Relaxed point defects in Ti4Sc5N7 (C2/m)

Each is one defect in a periodic cell, named by the atoms that it adds and removes. Nearby atoms may have rearranged, and its site needn't be the most stable one. Unless it was free, the lattice is the bulk crystal's, which may come from another functional.

O in place of one N atom (N34OSc25Ti20), relaxed in r2SCAN:
80
Lattice="5.2433 7.8224 -0.0417 5.2433 -7.8224 -0.0417 -4.9844 0 -11.5646" pbc="T T T"
N 0.259 -1.564 -11.605
N 0.259 1.564 -11.605
Ti -1.11 -3.13 -11.2
Ti 4.134 -1.562 -11.244
Ti -1.11 0 -11.202
Ti 4.134 1.562 -11.244
Ti -1.11 3.13 -11.2
Ti 0.774 -4.692 -9.653
Ti 0.775 -1.563 -9.652
Ti 6.016 0 -9.691
Ti 0.775 1.563 -9.652
Ti 0.774 4.692 -9.653
N -0.541 -3.129 -9.184
N 4.702 -1.559 -9.216
N -0.541 0 -9.185
N 4.702 1.559 -9.216
N -0.541 3.129 -9.184
Sc 3.216 0 -8.588
Sc 3.235 -3.129 -8.537
Sc -2.003 -1.564 -8.496
Sc -2.003 1.564 -8.496
Sc 3.235 3.129 -8.537
N 1.783 -4.698 -7.885
N 1.797 -1.559 -7.885
N 7.017 0 -7.925
N 1.797 1.559 -7.885
N 1.783 4.698 -7.885
Sc 5.631 -1.588 -7.176
Sc 5.631 1.588 -7.176
Sc 0.364 -3.126 -7.124
Sc 0.366 0 -7.123
Sc 0.364 3.126 -7.124
N 4.168 -3.111 -6.53
N -1.076 -1.567 -6.488
O 4.169 0 -6.528
N -1.076 1.567 -6.488
N 4.168 3.111 -6.53
Sc 2.753 -4.697 -5.823
Sc 2.729 -1.589 -5.813
Sc -2.492 0 -5.783
Sc 2.729 1.589 -5.813
Sc 2.753 4.697 -5.823
N 6.569 -1.559 -5.165
N 6.569 1.559 -5.165
N 1.341 -3.123 -5.12
N 1.351 0 -5.124
N 1.341 3.123 -5.12
Sc 5.137 -3.129 -4.527
Sc -0.11 -1.564 -4.484
Sc 5.15 0 -4.498
Sc -0.11 1.564 -4.484
Sc 5.137 3.129 -4.527
N 3.716 -4.695 -3.756
N 3.717 -1.559 -3.767
N 3.717 1.559 -3.767
N 3.716 4.695 -3.756
N -1.527 0 -3.714
Sc 7.509 -1.565 -3.151
Sc 7.509 1.565 -3.151
Sc 2.267 -3.129 -3.108
Sc 2.267 0 -3.112
Sc 2.267 3.129 -3.108
N 6.042 -3.13 -2.462
N 6.037 0 -2.469
N 6.042 3.13 -2.462
N 0.798 -1.564 -2.42
N 0.798 1.564 -2.42
Ti 4.727 -4.694 -1.997
Ti 4.727 -1.568 -1.994
Ti -0.516 0 -1.956
Ti 4.727 1.568 -1.994
Ti 4.727 4.694 -1.997
Ti 6.611 -3.128 -0.446
Ti 1.367 -1.565 -0.404
Ti 6.616 0 -0.443
Ti 1.367 1.565 -0.404
Ti 6.611 3.128 -0.446
N 5.243 -4.694 -0.042
N 0.002 0 -0.001
N 5.243 4.694 -0.042
